Relaxed crystal structures

ZrNiGe (Pnma), relaxed in PBE:
{"group": "Pnma", "cell": {"a": 6.583, "b": 3.897, "c": 7.391}, "sites": [["Zr", "4c", 0.018, 0.25, 0.69], ["Ni", "4c", 0.1407, 0.25, 0.0623], ["Ge", "4c", 0.7672, 0.25, 0.1141]]}

ZrNiSn (F-43m), relaxed in PBE:
{"group": "F-43m", "cell": {"a": 6.15}, "sites": [["Zr", "4a", 0, 0, 0], ["Ni", "4c", 0.25, 0.25, 0.25], ["Sn", "4b", 0.5, 0.5, 0.5]]}

Zr2Ni2InSb (P-4m2), relaxed in PBE:
{"group": "P-4m2", "cell": {"a": 4.349, "c": 6.144}, "sites": [["In", "1a", 0, 0, 0], ["Sb", "1c", 0.5, 0.5, 0.5], ["Zr", "1b", 0.5, 0.5, 0], ["Zr", "1d", 0, 0, 0.5], ["Ni", "2g", 0, 0.5, 0.2602]]}

Zr2Ni2GaSb (P-4m2), relaxed in PBE:
{"group": "P-4m2", "cell": {"a": 4.272, "c": 6.029}, "sites": [["Ga", "1a", 0, 0, 0], ["Sb", "1c", 0.5, 0.5, 0.5], ["Zr", "1b", 0.5, 0.5, 0], ["Zr", "1d", 0, 0, 0.5], ["Ni", "2g", 0, 0.5, 0.2503]]}

Zr2Ni2AlSb (P-4m2), relaxed in PBE:
{"group": "P-4m2", "cell": {"a": 4.282, "c": 6.049}, "sites": [["Al", "1a", 0, 0, 0], ["Sb", "1c", 0.5, 0.5, 0.5], ["Zr", "1b", 0.5, 0.5, 0], ["Zr", "1d", 0, 0, 0.5], ["Ni", "2g", 0, 0.5, 0.2479]]}

Zr2Ni2InSb (I-42d), relaxed in PBE:
{"group": "I-42d", "cell": {"a": 6.144, "c": 12.312}, "sites": [["In", "4a", 0, 0, 0], ["Sb", "4b", 0, 0, 0.5], ["Zr", "8c", 0, 0, 0.2461], ["Ni", "8d", 0.2595, 0.25, 0.125]]}
